Tetragonal Pt4ZnGe2 from first principles

Pt4ZnGe2 was modelled from Rh4ZnGe2 (P4/mmm; itself a constructed crystal) by replacing Rh by Pt.

How was it computed?
Structure relaxed by r2SCAN in our DFT code. Relaxed separately: PBEsol (our DFT code) and the machine-learned potential PET-OMat-S.

Computing times, on virtual CPUs of a shared AMD EPYC server
Method | k-points | One run
r2SCAN (our DFT code) | 9×9×7 | 43 s on 1 CPU
r2SCAN (GPAW) | 9×9×7 | not given
PBEsol (our DFT code) | 9×9×7 | 26 s on 1 CPU
r2SCAN+SOC (our DFT code) | 9×9×7 | 46 s on 2 CPUs
HSE06 (our DFT code) | 7×7×6 | 34 s on 6 CPUs
HSE03+SOC (our DFT code) | 7×7×6 | 82 s on 16 CPUs
PET-OMat-S | n/a | 1.3 s on 1 CPU
One run is the wall time to compute the 7-atom cell from scratch, at fixed geometry with those k-points, plus any analysis of its bands, orbitals and charges, which differs between methods.

The cell's proportions changed by 25% as it relaxed. The density of states is a broadened average over interpolated bands, and can be 20% or more from the value at the Fermi level itself.

Where are the atoms?
Tetragonal, P4/mmm (No. 123), with a = 3.964 Å, c = 6.961 Å
Zn 1a (0, 0, 0)
Ge 1b (0, 0, 1/2), 1c (1/2, 1/2, 0)
Pt 4i (0, 1/2, 0.259)

What does the calculation predict?
Property | Method and value
Formation energy (eV/atom) | r2SCAN gives −0.342, PBEsol gives −0.349, PET-OMat-S gives −0.344
Volume per atom (Å³) | r2SCAN gives 15.63, PBEsol gives 15.44, PET-OMat-S gives 16.09
Bulk modulus (GPa) | PBEsol gives 189, PET-OMat-S gives 162
Density of states at E_F (states/eV per atom) | r2SCAN gives 0.29, PBEsol gives 0.31
Highest phonon at Γ (cm⁻¹) | PBEsol gives 242, PET-OMat-S gives 232

It has no band gap in r2SCAN. It has none in HSE06 or HSE03+SOC either.

What is known of its stability?
At 0 K, PBEsol finds an imaginary vibration in a supercell of 126 atoms, which may only come from too few k-points.